Relaxed point defects in YVO4 (I41/a)

Each is one defect in a periodic cell, named by the atoms that it adds and removes. Nearby atoms may have rearranged, and its site needn't be the most stable one. Unless it was free, the lattice is the bulk crystal's, which may come from another functional.

Cu in place of one Y atom (CuO40V10Y9), loosely relaxed in HSE06:
60
Lattice="7.5419 2.514 -5.6017 -2.514 7.5419 -5.6017 7.5419 2.514 5.6017" pbc="T T T"
O 5.786 10.246 -8.09
O 4.324 7.505 -7.926
V 5.032 8.875 -7.185
Y 7.492 6.256 -6.979
O 6.316 8.229 -6.28
O 3.851 9.533 -6.153
O 1.328 8.02 -6.104
O 8.788 9.521 -6.097
O 6.188 5.76 -5.204
O 1.312 5.492 -5.102
O -1.326 7.004 -5.064
O 3.706 6.999 -5.073
O 8.801 7.002 -5.131
O 11.335 10.557 -5.102
Cu 8.603 3.545 -4.177
Y 2.562 3.74 -4.186
V 0.042 6.186 -4.224
V 5.011 6.304 -4.177
V 10.056 6.272 -4.228
Y 2.571 8.795 -4.208
Y 7.523 8.78 -4.179
V 10.046 11.257 -4.18
O 0.725 7.506 -3.387
O 4.311 4.947 -3.317
O -0.706 4.997 -3.276
O 9.255 5.005 -3.27
O 10.776 7.533 -3.348
O 5.714 7.64 -3.311
O 9.301 9.963 -3.299
O 5.653 2.333 -3.141
O 11.773 4.97 -2.362
O 1.771 5.017 -2.295
O 3.214 7.547 -2.304
O 8.288 7.576 -2.283
O 13.273 7.581 -2.337
O 3.145 2.533 -2.183
O 6.727 5.204 -2.182
O 6.805 10.052 -2.231
Y 5.087 3.791 -1.46
V 12.535 6.27 -1.472
V 2.512 6.267 -1.391
Y 4.964 8.816 -1.369
Y 10.11 8.767 -1.413
V 2.545 1.206 -1.319
Y 10.072 3.789 -1.341
V 7.556 6.345 -1.317
O 13.746 5.545 -0.6
O 3.813 5.542 -0.525
O 8.836 5.531 -0.475
O 11.261 6.973 -0.54
O 6.319 7.166 -0.374
O 1.298 1.858 -0.21
O 3.778 3.024 0.494
O 6.286 4.51 0.492
O 8.834 3.055 0.554
O 11.274 4.485 0.557
V 7.545 3.788 1.417
Y 5.032 6.28 1.366
O 6.798 2.517 2.296
O 8.257 5.036 2.363

Cu in place of one Y atom (CuO40V10Y9, charge -1, atomic moments summing to 1 μB), loosely relaxed in HSE06:
60
Lattice="7.5419 2.514 -5.6017 -2.514 7.5419 -5.6017 7.5419 2.514 5.6017" pbc="T T T"
O 5.756 10.176 -8.008
O 4.324 7.499 -7.902
V 5.042 8.852 -7.115
Y 7.515 6.246 -6.969
O 6.332 8.187 -6.215
O 1.307 8.053 -6.108
O 3.82 9.526 -6.12
O 8.798 9.538 -6.099
O 6.183 5.715 -5.195
O 1.299 5.518 -5.095
O -1.242 6.971 -5.116
O 3.708 6.999 -5.068
O 8.79 7.021 -5.114
O 11.353 10.563 -5.099
Cu 8.432 3.594 -4.196
Y 2.549 3.753 -4.197
V 0.033 6.232 -4.204
V 5.011 6.294 -4.176
V 10.06 6.287 -4.214
Y 2.545 8.791 -4.201
Y 7.534 8.787 -4.182
V 10.049 11.269 -4.192
O -0.717 5 -3.287
O 4.301 4.954 -3.31
O 9.315 5.055 -3.26
O 0.731 7.541 -3.332
O 5.736 7.619 -3.313
O 10.791 7.55 -3.326
O 9.316 9.973 -3.311
O 5.66 2.348 -3.16
O 1.768 5.019 -2.291
O 11.814 4.97 -2.335
O 3.243 7.539 -2.296
O 8.274 7.586 -2.282
O 13.294 7.56 -2.327
O 6.804 10.063 -2.268
O 3.17 2.548 -2.227
O 6.758 5.135 -2.231
Y 5.076 3.776 -1.454
Y 10.064 3.791 -1.368
V 2.518 6.272 -1.39
V 7.546 6.314 -1.358
V 12.551 6.268 -1.441
Y 5.006 8.808 -1.363
Y 10.083 8.782 -1.408
V 2.519 1.243 -1.347
O 13.769 5.537 -0.569
O 3.798 5.533 -0.51
O 8.823 5.534 -0.482
O 11.263 6.984 -0.535
O 1.257 1.926 -0.357
O 6.282 7.063 -0.435
O 3.788 3.026 0.502
O 8.83 3.053 0.539
O 6.278 4.493 0.5
O 11.275 4.494 0.542
V 7.545 3.779 1.414
Y 5.035 6.286 1.386
O 6.809 2.505 2.299
O 8.262 5.045 2.332

Cu in place of one Y atom (CuO40V10Y9, charge -2), loosely relaxed in HSE06:
60
Lattice="7.5419 2.514 -5.6017 -2.514 7.5419 -5.6017 7.5419 2.514 5.6017" pbc="T T T"
O 4.321 7.481 -7.875
O 5.758 10.07 -7.89
Y 7.532 6.252 -6.974
V 5.043 8.806 -7.016
O 1.312 8.08 -6.121
O 6.345 8.118 -6.131
O 3.786 9.528 -6.085
O 8.806 9.543 -6.098
O 6.171 5.672 -5.196
O 1.299 5.536 -5.09
O -1.17 6.963 -5.142
O 3.714 7.009 -5.065
O 8.766 7.015 -5.105
O 11.372 10.577 -5.094
Cu 8.16 3.653 -4.178
Y 2.536 3.767 -4.204
V 0.027 6.261 -4.183
V 5.016 6.289 -4.181
V 10.064 6.288 -4.214
Y 2.513 8.795 -4.202
Y 7.544 8.782 -4.189
V 10.055 11.286 -4.205
O -0.731 4.99 -3.296
O 4.301 4.963 -3.302
O 9.377 5.08 -3.256
O 0.754 7.56 -3.289
O 5.758 7.594 -3.309
O 10.788 7.57 -3.316
O 9.325 9.99 -3.32
O 5.667 2.371 -3.186
O 3.213 2.564 -2.288
O 1.771 5.022 -2.296
O 11.833 4.977 -2.319
O 3.267 7.55 -2.289
O 13.307 7.549 -2.322
O 8.265 7.584 -2.278
O 6.812 10.043 -2.3
O 6.786 5.094 -2.237
V 2.524 1.263 -1.404
Y 5.067 3.763 -1.437
Y 10.048 3.776 -1.403
V 2.518 6.282 -1.4
V 7.535 6.303 -1.365
V 12.557 6.271 -1.426
Y 5.032 8.821 -1.366
Y 10.065 8.794 -1.399
O 13.78 5.538 -0.561
O 1.277 1.972 -0.508
O 3.784 5.539 -0.51
O 8.82 5.537 -0.488
O 6.25 7.031 -0.467
O 11.262 6.994 -0.525
O 3.808 3.037 0.5
O 8.827 3.047 0.522
O 6.277 4.498 0.503
O 11.278 4.502 0.52
V 7.546 3.772 1.404
Y 5.027 6.292 1.404
O 6.816 2.5 2.296
O 8.267 5.043 2.305
